Relaxed structures from a DFT study of an O vacancy holding one H in amorphous In-Ga oxide (In:Ga = 1:2)

They can include metastable forms and reference structures, such as a clean host or a free molecule. Learned potentials proposed many of the starting structures, and made any amorphous part.

A periodic cell (Ga48HIn24O107, charge +1), relaxed in r2SCAN:
180
Lattice="13.1128 0 0 0 13.1128 0 0 0 13.1128" pbc="T T T"
Ga 6.206 8.631 0.128
O 7.597 11.697 0.08
O 12.605 12.623 0.069
O 5.33 4.141 0.183
O 2.133 11.143 0.17
Ga 1.974 6.893 0.285
O 11.409 7.264 0.446
In 11.768 10.729 0.394
O 10.685 4.205 0.541
In 7.159 5.233 0.48
O 8.015 3.258 0.599
In 12.754 3.974 0.603
O 3.321 5.738 0.635
O 3.035 2.742 0.846
In 9.432 7.797 0.849
Ga 1.247 12.772 0.775
O 7.766 9.002 1.006
O 5.719 0.683 1.077
In 11.303 0.958 1.077
O 4.713 8.838 1.164
In 4.016 10.971 1.32
O 0.998 7.825 1.484
O 10.237 9.788 1.466
Ga 4.078 1.42 1.595
O 13.005 2.092 1.614
Ga 9.357 3.759 1.823
In 8.586 11.084 1.79
Ga 12.463 7.043 1.926
O 3.113 12.995 1.878
In 3.916 4.374 2.133
O 8.335 5.287 2.24
O 12.84 5.284 2.214
O 5.564 5.889 2.323
O 10.762 12.46 2.329
O 10.162 2.259 2.442
O 12.675 10.293 2.39
O 8.213 13.051 2.5
Ga 4.774 7.635 2.619
O 5.742 11.331 2.551
O 0.585 12.834 2.571
Ga 6.428 13.096 2.687
O 10.143 7.572 2.867
O 4.648 2.561 2.969
O 2.787 10.476 2.953
In 1.391 9.026 3.119
Ga 11.094 9.251 3.12
Ga 0.165 1.519 3.393
O 3.141 7.429 3.42
Ga 12.213 11.821 3.451
O 2.375 4.114 3.557
Ga 0.641 4.664 3.629
Ga 6.861 5.34 3.62
O 12.55 8.035 3.555
O 8.158 10.248 3.719
In 9.721 0.764 3.838
O 5.95 8.46 3.793
In 2.292 12.37 3.796
Ga 6.312 10.251 3.944
O 12.777 3.182 4.132
O 7.079 3.556 4.051
Ga 9.622 6.594 4.341
O 5.962 0.539 4.383
O 11.949 0.485 4.383
O 1.807 1.313 4.354
O 10.846 10.577 4.417
Ga 5.722 2.37 4.604
O 9.999 4.798 4.583
O 7.818 6.593 4.595
Ga 2.635 2.839 4.922
O 0.533 5.84 4.954
O 5.44 5.81 5.037
Ga 9.139 11.028 5.047
O 0.349 11.489 5.01
Ga 11.3 3.579 5.151
Ga 3.08 7.415 5.271
O 1.575 8.576 5.316
O 8.65 12.763 5.258
O 10.047 2.246 5.427
Ga 6.299 7.464 5.41
O 4.321 3.179 5.589
In 12.692 7.522 5.631
O 6.122 11.021 5.6
O 2.939 11.69 5.577
In 8.424 3.465 5.681
O 10.524 7.55 5.678
O 4.595 8.218 6.005
Ga 6.96 0.061 6.196
O 6.833 2.03 6.291
Ga 4.388 4.956 6.287
O 2.799 5.901 6.291
In 12.666 12.927 6.274
Ga 4.523 11.424 6.396
O 1.733 3.406 6.461
In 1.494 10.306 6.456
O 12.176 4.23 6.607
Ga 0.972 5.101 6.626
O 9.208 10.261 6.759
Ga 10.551 8.933 6.923
O 7.256 7.899 6.955
O 7.679 4.669 7.136
O 12.376 9.057 7.073
O 5.068 12.993 7.149
O 0.071 6.487 7.486
O 10.972 12.771 7.497
O 13.031 1.297 7.635
O 3.573 10.223 7.553
Ga 4.751 8.725 7.76
O 7.832 12.53 7.769
Ga 7.792 9.443 7.916
Ga 1.308 2.442 8.004
O 4.976 4.73 7.974
In 8.469 6.346 7.976
In 6.368 3.211 8.143
O 1.096 11.574 8.058
O 9.51 8.161 8.306
Ga 11.774 4.28 8.364
O 6.063 9.851 8.412
Ga 9.55 11.79 8.35
Ga 4.102 0.555 8.578
Ga 11.502 0.963 8.738
O 2.722 1.669 8.735
O 10.058 5.033 8.668
O 4.413 7.266 8.734
Ga 0.135 7.814 8.746
O 8.148 2.353 8.783
O 1.577 8.959 8.778
O 0.485 3.95 8.854
O 11.052 2.679 9.083
Ga 2.549 10.638 9.148
O 11.024 10.582 9.072
O 5.56 1.496 9.262
Ga 9.395 3.443 9.406
O 8.591 10.355 9.386
In 7.489 0.499 9.537
Ga 5.399 5.763 9.545
In 12.834 11.326 9.605
O 7.2 6.577 9.692
O 9.561 0.01 9.793
Ga 10.223 9.063 9.83
O 3.716 12.226 9.772
O 11.822 8.112 9.905
O 0.998 6.712 10.166
In 2.921 7.655 10.171
O 12.169 0.082 10.258
O 5.97 4.029 10.26
O 3.66 9.638 10.317
In 5.43 10.585 10.308
In 0.781 4.672 10.806
O 1.502 11.12 10.77
O 6.758 12.056 10.771
Ga 5.252 2.408 10.947
O 4.242 6.181 10.968
O 11.71 5.329 11.075
O 9.186 3.623 11.212
O 2.76 3.829 11.304
Ga 7.721 7.372 11.268
Ga 10.635 12.947 11.299
O 9.233 8.572 11.358
O 6.599 9.232 11.508
In 8.318 10.613 11.546
Ga 3.006 12.272 11.565
O 7.12 1.331 11.652
In 12.459 7.281 11.708
Ga 10.213 4.949 12.021
O 10.31 11.285 12.004
O 0.399 2.979 12.088
Ga 3.97 4.901 12.178
O 2.342 8.226 12.185
O 12.8 9.43 12.224
Ga 1.458 9.819 12.181
Ga 8.576 2.236 12.315
O 2.126 0.557 12.399
Ga 2.15 2.41 12.353
O 10.09 1.148 12.501
O 8.881 6.186 12.485
O 4.632 11.802 12.461
O 6.442 6.898 12.61
Ga 6.307 12.881 12.554
O 0.649 5.778 12.729
H 5.516 3.209 13.062

A periodic cell (Ga48HIn24O107, charge +1), relaxed in HSE06:
180
Lattice="13.1128 0 0 0 13.1128 0 0 0 13.1128" pbc="T T T"
Ga 6.213 8.624 0.133
O 7.575 11.639 0.071
O 12.595 12.607 0.078
O 5.33 4.157 0.166
O 2.139 11.144 0.167
Ga 1.969 6.894 0.283
In 11.752 10.722 0.392
In 7.157 5.231 0.461
O 11.414 7.282 0.458
O 8.012 3.268 0.564
In 12.736 3.989 0.604
O 10.678 4.22 0.551
O 3.302 5.725 0.632
O 3.053 2.731 0.843
Ga 1.238 12.753 0.761
In 9.444 7.78 0.874
O 7.772 8.96 1.023
O 5.74 0.667 1.088
In 11.3 0.957 1.071
O 4.732 8.847 1.177
In 4.016 10.981 1.327
O 1.013 7.822 1.498
O 10.23 9.795 1.476
Ga 4.104 1.417 1.59
O 12.965 2.112 1.616
Ga 9.336 3.752 1.804
In 8.537 11.021 1.784
Ga 12.473 7.058 1.932
O 3.141 12.998 1.887
In 3.91 4.367 2.122
O 8.309 5.274 2.221
O 12.854 5.298 2.204
O 5.538 5.889 2.335
O 10.783 12.493 2.338
O 10.113 2.242 2.415
O 12.669 10.307 2.387
O 8.217 12.983 2.499
Ga 4.777 7.641 2.629
O 5.733 11.322 2.568
O 0.601 12.854 2.558
Ga 6.438 13.078 2.693
O 10.165 7.574 2.873
O 2.757 10.501 2.936
O 4.662 2.573 2.953
In 1.401 9.03 3.116
Ga 11.104 9.267 3.123
Ga 0.165 1.542 3.38
O 3.145 7.468 3.434
Ga 12.222 11.841 3.432
O 2.37 4.126 3.548
Ga 0.64 4.681 3.624
Ga 6.856 5.35 3.612
O 12.565 8.058 3.556
O 8.148 10.24 3.734
In 9.712 0.753 3.812
O 5.941 8.461 3.813
In 2.298 12.399 3.78
Ga 6.306 10.246 3.96
O 12.772 3.204 4.123
O 7.075 3.572 4.062
O 1.806 1.336 4.334
Ga 9.629 6.604 4.349
O 11.95 0.516 4.363
O 5.994 0.559 4.379
O 10.843 10.596 4.407
Ga 5.72 2.382 4.597
O 9.993 4.811 4.595
O 7.823 6.605 4.569
Ga 2.622 2.858 4.919
O 0.517 5.856 4.947
O 5.463 5.811 5.045
Ga 9.138 11.031 5.044
O 0.338 11.538 5.022
Ga 11.292 3.591 5.141
Ga 3.083 7.438 5.281
O 1.583 8.611 5.325
O 8.658 12.768 5.252
O 10.035 2.259 5.389
Ga 6.312 7.458 5.419
O 2.957 11.704 5.546
O 4.312 3.19 5.568
In 12.711 7.55 5.636
O 6.112 11.02 5.603
In 8.419 3.47 5.672
O 10.548 7.562 5.661
O 4.606 8.201 6.026
Ga 6.974 0.088 6.202
In 12.603 12.969 6.24
O 6.831 2.046 6.296
Ga 4.392 4.961 6.274
O 2.802 5.9 6.259
In 1.511 10.366 6.418
Ga 4.525 11.435 6.398
O 1.722 3.417 6.463
O 12.172 4.231 6.603
Ga 0.97 5.112 6.604
O 9.21 10.251 6.751
Ga 10.549 8.923 6.918
O 7.287 7.881 6.954
O 12.366 9.055 7.082
O 7.733 4.647 7.166
O 5.064 12.997 7.151
O 0.104 6.501 7.474
O 3.568 10.226 7.541
O 10.97 12.763 7.51
O 13.041 1.271 7.64
Ga 4.734 8.724 7.771
O 7.837 12.55 7.771
O 5.011 4.745 7.946
Ga 7.795 9.433 7.904
Ga 1.303 2.442 8.003
In 8.475 6.336 8.005
O 1.121 11.526 8.08
In 6.375 3.214 8.155
O 9.525 8.146 8.304
Ga 11.768 4.248 8.354
O 6.066 9.824 8.414
Ga 9.543 11.788 8.363
Ga 4.102 0.551 8.585
Ga 11.515 0.946 8.746
O 2.726 1.671 8.704
O 10.074 5.022 8.692
O 4.401 7.268 8.745
O 8.129 2.351 8.824
Ga 0.152 7.792 8.765
O 1.59 8.928 8.846
O 0.458 3.92 8.879
O 11.032 2.653 9.05
O 11.03 10.586 9.108
Ga 2.549 10.617 9.153
O 5.559 1.493 9.257
Ga 9.395 3.435 9.407
O 8.593 10.349 9.364
In 7.478 0.493 9.549
Ga 5.388 5.763 9.54
In 12.846 11.321 9.597
O 7.2 6.569 9.702
Ga 10.24 9.048 9.821
O 3.708 12.225 9.777
O 9.547 13.104 9.805
O 11.837 8.101 9.917
O 5.933 4.024 10.241
O 1.002 6.683 10.179
In 2.917 7.653 10.184
O 12.161 0.059 10.259
O 3.68 9.634 10.31
In 5.444 10.563 10.301
In 0.769 4.665 10.817
O 1.5 11.112 10.777
O 6.753 12.033 10.762
Ga 5.197 2.406 10.934
O 4.236 6.181 10.967
O 11.708 5.33 11.112
O 9.201 3.611 11.213
O 2.745 3.833 11.311
Ga 7.72 7.381 11.269
O 9.226 8.576 11.332
Ga 10.628 12.935 11.3
O 6.608 9.224 11.516
In 8.323 10.609 11.522
Ga 3.011 12.272 11.566
O 7.15 1.28 11.662
In 12.456 7.273 11.719
Ga 10.201 4.947 12.028
O 10.294 11.287 12.018
O 0.409 2.994 12.114
Ga 3.958 4.905 12.175
O 2.337 8.23 12.188
Ga 1.451 9.821 12.186
Ga 8.579 2.221 12.304
O 12.8 9.42 12.253
O 2.118 0.552 12.402
Ga 2.155 2.408 12.36
O 10.104 1.148 12.495
O 8.885 6.197 12.491
O 4.628 11.813 12.475
O 6.45 6.896 12.61
Ga 6.314 12.861 12.558
O 0.641 5.79 12.734
H 5.503 3.228 13.045

A periodic cell (Ga48HIn24O107, charge +1), relaxed in r2SCAN:
180
Lattice="13.1128 0 0 0 13.1128 0 0 0 13.1128" pbc="T T T"
O 5.309 4.018 0.149
Ga 6.167 8.561 0.115
O 7.589 11.647 0.08
O 12.599 12.592 0.078
Ga 1.965 6.873 0.24
O 2.147 11.119 0.152
In 7.058 5.114 0.427
In 11.706 10.728 0.426
O 3.251 5.653 0.545
O 11.367 7.251 0.488
O 8.075 3.224 0.623
In 12.757 3.985 0.645
O 10.701 4.237 0.562
O 2.985 2.683 0.834
Ga 1.239 12.722 0.786
In 9.37 7.682 0.957
O 7.709 8.909 1.048
O 5.756 0.633 1.081
In 11.328 0.953 1.086
O 4.691 8.813 1.169
In 4.04 10.949 1.331
Ga 4.123 1.406 1.546
O 1.024 7.825 1.464
O 10.183 9.77 1.495
O 13.045 2.081 1.585
Ga 9.367 3.79 1.846
In 8.443 10.939 1.823
Ga 12.491 7.057 1.917
O 3.153 12.974 1.853
In 3.994 4.32 2.02
O 8.305 5.329 2.178
O 12.886 5.306 2.227
O 5.543 5.914 2.333
O 10.185 2.275 2.443
O 12.668 10.287 2.393
O 10.829 12.489 2.369
O 8.247 12.954 2.507
O 5.777 11.305 2.578
O 0.622 12.828 2.578
Ga 4.766 7.646 2.653
Ga 6.465 13.082 2.693
O 10.129 7.588 2.932
O 4.648 2.516 2.964
O 2.792 10.476 2.954
In 1.411 9.008 3.126
Ga 11.098 9.256 3.124
Ga 0.209 1.528 3.383
O 3.13 7.452 3.449
O 2.448 4.135 3.52
Ga 12.253 11.822 3.471
Ga 0.72 4.688 3.623
Ga 6.865 5.363 3.595
O 12.56 8.029 3.554
In 9.755 0.745 3.815
O 5.929 8.487 3.833
O 8.124 10.203 3.807
In 2.342 12.387 3.783
O 7.091 3.578 4.038
Ga 6.277 10.276 4.041
O 12.818 3.207 4.079
O 1.85 1.327 4.336
O 12.009 0.517 4.403
O 6.018 0.55 4.386
Ga 9.624 6.596 4.389
O 10.865 10.567 4.436
O 10.005 4.792 4.541
Ga 5.744 2.381 4.59
O 7.816 6.593 4.605
Ga 2.688 2.857 4.881
O 0.605 5.86 4.955
O 0.367 11.486 5.018
Ga 11.317 3.565 5.081
O 5.44 5.824 5.06
Ga 9.167 11.024 5.055
Ga 3.081 7.412 5.301
O 1.573 8.573 5.335
O 8.703 12.766 5.261
O 10.058 2.25 5.396
Ga 6.296 7.467 5.427
O 4.358 3.187 5.592
In 12.696 7.508 5.631
O 2.956 11.715 5.577
In 8.433 3.466 5.679
O 10.532 7.523 5.729
O 6.107 11.139 5.659
O 4.589 8.237 6.025
Ga 7.011 0.068 6.162
O 6.858 2.032 6.297
Ga 4.414 4.952 6.312
O 2.825 5.908 6.348
In 12.714 12.946 6.28
In 1.529 10.313 6.449
O 1.779 3.401 6.451
O 12.211 4.197 6.54
Ga 4.506 11.537 6.482
Ga 1.007 5.1 6.625
O 9.225 10.273 6.775
Ga 10.562 8.937 6.947
O 7.261 7.919 6.958
O 7.67 4.668 7.134
O 12.388 9.027 7.095
O 4.994 13.103 7.251
O 0.029 6.446 7.497
O 11.014 12.812 7.503
O 3.582 10.268 7.573
O 0.027 1.272 7.685
Ga 4.761 8.768 7.765
O 7.844 12.539 7.753
Ga 7.801 9.456 7.93
Ga 1.359 2.482 8.02
O 4.979 4.709 8.017
In 8.469 6.351 7.963
O 1.096 11.572 8.055
In 6.384 3.2 8.18
Ga 11.783 4.315 8.278
O 9.505 8.165 8.316
Ga 9.572 11.812 8.334
O 6.075 9.884 8.425
O 10.069 5.031 8.622
Ga 4.099 0.657 8.727
Ga 11.568 0.987 8.743
Ga 0.118 7.827 8.722
O 1.601 8.936 8.731
O 8.171 2.364 8.807
O 0.493 3.987 8.832
O 4.457 7.311 8.755
O 2.8 1.919 8.932
O 11.016 10.589 9.021
O 11.102 2.705 9.051
Ga 2.534 10.647 9.154
O 5.601 1.54 9.386
Ga 9.441 3.446 9.406
O 8.595 10.372 9.395
In 7.497 0.491 9.523
Ga 5.414 5.791 9.543
In 12.817 11.321 9.588
O 7.209 6.577 9.683
O 9.562 0.007 9.794
Ga 10.209 9.086 9.829
O 3.652 12.269 9.81
O 11.837 8.184 9.913
In 2.896 7.665 10.135
O 0.963 6.731 10.156
O 12.183 0.082 10.265
O 3.651 9.656 10.319
In 5.431 10.581 10.335
H 3.087 3.275 10.359
O 6.004 4.075 10.359
In 0.638 4.729 10.789
O 1.454 11.067 10.767
O 6.753 12.07 10.78
O 4.111 6.079 10.867
O 11.646 5.39 11.058
Ga 5.512 2.442 11.183
O 9.232 3.605 11.216
O 2.791 3.693 11.205
Ga 7.731 7.341 11.277
O 9.226 8.554 11.345
Ga 10.643 12.927 11.29
O 6.591 9.222 11.525
In 8.319 10.59 11.546
Ga 2.986 12.212 11.602
O 7.152 1.349 11.681
In 12.393 7.327 11.729
Ga 10.191 4.963 12.049
O 10.322 11.254 11.966
O 0.402 3.041 12.079
Ga 4.138 4.883 12.174
O 2.337 8.215 12.155
Ga 1.424 9.79 12.197
Ga 8.638 2.226 12.341
O 12.772 9.409 12.3
O 2.07 0.505 12.386
Ga 2.067 2.335 12.403
O 10.127 1.124 12.503
O 8.838 6.167 12.499
O 4.638 11.762 12.467
O 6.387 6.847 12.553
Ga 6.308 12.846 12.564
O 0.594 5.791 12.709

A periodic cell (Ga48HIn24O107, charge +1), relaxed in HSE06:
180
Lattice="13.1128 0 0 0 13.1128 0 0 0 13.1128" pbc="T T T"
Ga 6.178 8.537 0.123
O 2.151 11.152 0.107
O 7.553 11.603 0.068
O 12.582 12.581 0.076
Ga 2.027 6.862 0.187
O 5.306 4.031 0.35
In 7.062 5.08 0.44
In 11.687 10.729 0.414
O 3.285 5.627 0.476
O 11.392 7.262 0.499
O 8.107 3.225 0.578
In 12.78 3.981 0.648
O 10.731 4.246 0.569
Ga 1.22 12.728 0.759
O 2.963 2.671 0.868
In 9.396 7.665 0.965
O 7.73 8.873 1.042
O 5.782 0.645 1.083
In 11.328 0.954 1.063
O 4.724 8.83 1.191
In 4.047 10.96 1.327
Ga 4.149 1.429 1.544
O 1.108 7.797 1.461
O 10.183 9.779 1.49
O 13.012 2.083 1.595
Ga 9.376 3.781 1.814
In 8.41 10.881 1.806
Ga 12.575 7.048 1.872
O 3.208 12.976 1.853
In 3.97 4.35 2.003
O 8.299 5.302 2.174
O 12.94 5.299 2.213
O 10.158 2.254 2.413
O 5.517 5.969 2.403
O 12.677 10.287 2.375
O 10.877 12.513 2.373
O 8.278 12.888 2.494
O 5.773 11.309 2.598
O 0.657 12.84 2.56
Ga 4.778 7.692 2.693
Ga 6.5 13.068 2.659
O 10.111 7.612 2.938
O 2.754 10.492 2.897
O 4.605 2.521 3
In 1.439 8.988 3.116
Ga 11.129 9.247 3.096
Ga 0.228 1.538 3.379
Ga 12.294 11.822 3.45
O 3.146 7.495 3.492
O 12.585 8.014 3.52
O 2.475 4.164 3.552
Ga 0.744 4.699 3.63
Ga 6.851 5.391 3.595
In 2.376 12.413 3.745
In 9.791 0.722 3.779
O 8.116 10.212 3.816
O 5.919 8.537 3.895
O 7.067 3.607 4.029
O 12.836 3.221 4.074
Ga 6.283 10.323 4.08
O 6.1 0.572 4.344
O 1.875 1.347 4.324
O 12.042 0.526 4.397
Ga 9.619 6.605 4.378
O 10.898 10.546 4.414
O 10.018 4.803 4.537
Ga 5.743 2.384 4.552
O 7.812 6.605 4.599
Ga 2.723 2.869 4.889
O 0.616 5.876 4.956
Ga 9.217 10.982 5.039
O 0.382 11.511 5.021
Ga 11.335 3.568 5.07
O 5.46 5.827 5.141
O 8.789 12.734 5.238
O 10.063 2.258 5.34
Ga 3.083 7.421 5.335
O 1.57 8.59 5.348
Ga 6.29 7.475 5.454
O 3.021 11.668 5.489
O 4.393 3.188 5.637
In 8.466 3.502 5.586
In 12.708 7.526 5.623
O 10.55 7.511 5.707
O 6.127 11.249 5.678
Ga 7.109 0.035 6.071
O 4.581 8.255 6.055
O 6.928 1.995 6.231
In 12.692 12.945 6.267
Ga 4.428 4.961 6.38
O 2.839 5.904 6.371
In 1.589 10.357 6.403
O 1.785 3.41 6.462
O 12.207 4.202 6.537
Ga 4.507 11.605 6.51
Ga 1.008 5.108 6.616
O 9.219 10.235 6.764
O 7.27 7.886 6.98
Ga 10.533 8.882 6.953
O 7.715 4.611 7.11
O 12.347 8.99 7.122
O 4.856 0.067 7.284
O 0.048 6.453 7.48
O 11.015 12.788 7.506
O 3.582 10.31 7.572
O 0.019 1.26 7.672
O 7.847 12.585 7.733
Ga 4.719 8.78 7.797
Ga 7.798 9.431 7.937
Ga 1.322 2.498 8.026
In 6.371 3.082 7.979
In 8.422 6.312 7.987
O 1.089 11.558 8.023
O 5.054 4.655 8.083
Ga 11.761 4.308 8.271
O 9.48 8.133 8.331
Ga 9.555 11.811 8.344
O 6.072 9.853 8.437
O 10.057 5.037 8.631
Ga 11.562 0.98 8.725
O 4.42 7.279 8.721
Ga 0.109 7.831 8.711
O 1.599 8.932 8.73
Ga 4.031 0.694 8.785
O 8.057 2.428 8.931
O 0.438 3.973 8.86
O 2.736 1.954 8.98
O 11.037 2.683 8.964
O 10.998 10.594 9.052
Ga 2.513 10.655 9.156
O 5.57 1.607 9.355
Ga 9.418 3.455 9.394
O 8.583 10.373 9.378
In 7.455 0.495 9.523
In 12.808 11.327 9.543
Ga 5.348 5.792 9.601
O 7.188 6.469 9.726
O 9.522 0.009 9.785
Ga 10.211 9.069 9.824
O 3.606 12.289 9.845
O 11.838 8.183 9.923
O 0.949 6.725 10.143
In 2.867 7.676 10.122
O 12.148 0.067 10.243
H 3.037 3.274 10.343
O 3.66 9.653 10.266
In 5.429 10.554 10.351
O 1.41 11.052 10.735
O 5.635 4.141 10.794
In 0.656 4.737 10.804
O 6.731 12.054 10.757
O 4.081 6.19 10.925
O 11.658 5.391 11.069
Ga 5.366 2.28 11.242
O 9.262 3.602 11.207
O 2.781 3.719 11.184
Ga 7.742 7.297 11.291
O 9.195 8.546 11.312
Ga 10.611 12.915 11.269
O 6.58 9.201 11.533
In 8.301 10.575 11.53
Ga 2.999 12.248 11.633
O 7.173 1.307 11.667
In 12.409 7.324 11.727
O 10.285 11.258 11.969
O 0.438 3.063 12.101
Ga 4.312 4.831 12.099
Ga 10.211 4.953 12.053
O 2.31 8.249 12.13
Ga 1.396 9.813 12.181
Ga 8.638 2.212 12.301
O 12.76 9.401 12.332
O 2.046 0.525 12.392
Ga 2.121 2.362 12.395
O 10.134 1.12 12.485
O 8.868 6.162 12.51
O 4.643 11.751 12.481
O 6.42 6.822 12.578
Ga 6.3 12.842 12.555
O 0.596 5.822 12.706

A periodic cell (Ga48HIn24O107, charge +1), relaxed in r2SCAN:
180
Lattice="13.1128 0 0 0 13.1128 0 0 0 13.1128" pbc="T T T"
H 8.085 0.401 0.005
Ga 6.232 8.561 0.116
O 12.677 12.582 0.064
In 7.043 5.05 0.234
O 2.173 11.121 0.171
O 7.31 11.17 0.188
Ga 1.955 6.87 0.281
O 10.64 4.248 0.541
O 11.357 7.2 0.5
In 11.671 10.761 0.45
O 7.96 3.178 0.641
In 12.694 4.013 0.616
O 3.322 5.677 0.557
O 3.113 2.742 0.795
Ga 1.29 12.734 0.798
In 11.398 0.971 1.032
In 9.339 7.401 1.027
O 5.767 0.615 1.114
O 4.723 8.812 1.133
O 7.719 8.649 1.187
In 4.072 10.944 1.322
O 0.983 7.773 1.509
O 10.184 9.712 1.517
Ga 4.146 1.419 1.569
O 13.036 2.147 1.652
Ga 9.312 3.76 1.784
In 8.373 10.704 1.887
O 3.167 13.001 1.882
O 8.308 5.383 2.027
Ga 12.415 7.05 1.995
In 3.835 4.374 2.134
O 12.806 5.285 2.246
O 5.511 5.833 2.224
O 10.878 12.505 2.293
O 10.109 2.233 2.377
O 12.678 10.306 2.383
O 8.25 12.754 2.521
Ga 4.777 7.629 2.594
O 0.64 12.854 2.586
O 5.718 11.285 2.655
Ga 6.482 13.017 2.711
O 4.689 2.609 2.902
O 10.267 7.484 2.94
O 2.801 10.49 2.951
In 1.406 9.037 3.099
Ga 11.109 9.267 3.124
Ga 0.184 1.532 3.416
O 3.143 7.433 3.403
Ga 12.258 11.841 3.442
Ga 6.883 5.385 3.48
O 2.341 4.119 3.575
O 12.592 8.093 3.595
Ga 0.607 4.675 3.657
In 9.748 0.702 3.752
O 5.892 8.479 3.807
In 2.348 12.4 3.795
O 7.11 3.606 3.945
O 8.059 10.123 3.92
Ga 6.207 10.265 4.119
O 12.791 3.177 4.199
O 5.997 0.586 4.344
O 11.962 0.499 4.38
O 1.828 1.335 4.37
Ga 9.655 6.598 4.437
O 10.82 10.6 4.404
Ga 5.737 2.425 4.52
O 7.829 6.626 4.479
O 10.006 4.789 4.56
Ga 2.604 2.864 4.973
O 0.436 5.837 4.984
O 5.441 5.842 4.959
O 0.345 11.508 5.019
Ga 9.133 11.032 5.077
Ga 11.299 3.566 5.189
O 8.676 12.784 5.249
Ga 3.108 7.471 5.263
O 1.613 8.629 5.322
O 10.041 2.227 5.372
Ga 6.325 7.458 5.383
O 4.326 3.214 5.538
In 8.443 3.487 5.585
O 2.939 11.768 5.605
In 12.73 7.597 5.663
O 6.055 11.216 5.691
O 10.541 7.554 5.755
O 4.623 8.26 6.012
Ga 7 0.091 6.142
O 6.832 2.073 6.198
Ga 4.367 5.008 6.206
O 2.772 5.924 6.211
In 12.601 12.924 6.271
O 1.715 3.433 6.52
In 1.496 10.36 6.462
Ga 4.473 11.632 6.543
Ga 0.921 5.119 6.645
O 12.094 4.282 6.669
O 9.21 10.309 6.81
O 7.311 7.927 6.889
Ga 10.568 8.994 6.944
O 7.684 4.742 6.993
O 12.386 9.165 7.046
O 4.989 0.067 7.338
O 0.126 6.561 7.488
O 10.918 12.736 7.5
O 12.918 1.339 7.59
O 3.566 10.311 7.59
Ga 4.753 8.835 7.746
O 7.768 12.585 7.77
O 4.941 4.799 7.9
Ga 1.2 2.451 8.037
In 6.353 3.285 7.961
In 8.49 6.351 7.963
Ga 7.796 9.403 7.971
O 1.119 11.587 8.096
O 9.529 8.184 8.312
Ga 11.662 4.245 8.427
Ga 9.484 11.799 8.376
O 6.079 9.899 8.452
Ga 11.416 0.952 8.723
O 8.079 2.336 8.651
O 4.386 7.366 8.689
Ga 4.022 0.727 8.775
O 9.951 5 8.775
Ga 0.202 7.774 8.837
O 1.599 8.966 8.849
O 2.496 1.623 8.893
O 0.381 3.953 8.881
O 10.938 2.651 9.1
O 11.012 10.59 9.154
Ga 2.556 10.667 9.199
O 5.4 1.822 9.428
Ga 5.441 5.935 9.401
O 8.565 10.386 9.403
In 7.383 0.557 9.516
Ga 9.261 3.38 9.473
O 7.183 6.875 9.557
In 12.837 11.335 9.612
O 9.506 0.056 9.792
Ga 10.26 9.035 9.844
O 6.45 4.367 9.924
O 11.847 8.073 9.928
O 3.738 12.287 9.871
O 12.151 0.087 10.221
O 1.027 6.682 10.213
In 2.941 7.695 10.197
O 3.696 9.686 10.356
In 5.476 10.634 10.396
In 0.761 4.644 10.814
O 4.191 6.097 10.812
O 1.48 11.1 10.806
Ga 5.915 2.968 10.928
O 6.851 12.122 10.882
O 11.683 5.273 11.084
Ga 7.736 7.38 11.235
O 9.08 3.466 11.283
O 2.73 3.718 11.263
O 9.267 8.562 11.346
Ga 10.629 12.989 11.273
O 6.984 1.59 11.464
O 6.631 9.178 11.502
In 8.363 10.56 11.566
Ga 3.019 12.207 11.64
In 12.376 7.244 11.767
Ga 10.149 4.82 11.953
O 0.343 2.973 12.127
Ga 3.916 4.867 12.081
O 10.247 11.383 12.077
O 2.33 8.23 12.211
Ga 1.391 9.805 12.223
O 12.74 9.409 12.308
O 2.185 0.553 12.439
O 10.313 1.29 12.415
Ga 2.069 2.396 12.394
O 8.833 6.098 12.362
Ga 8.527 1.955 12.497
O 5.416 3.877 12.508
O 6.4 6.836 12.516
O 4.678 11.788 12.49
O 0.63 5.754 12.735
Ga 6.509 12.782 12.709
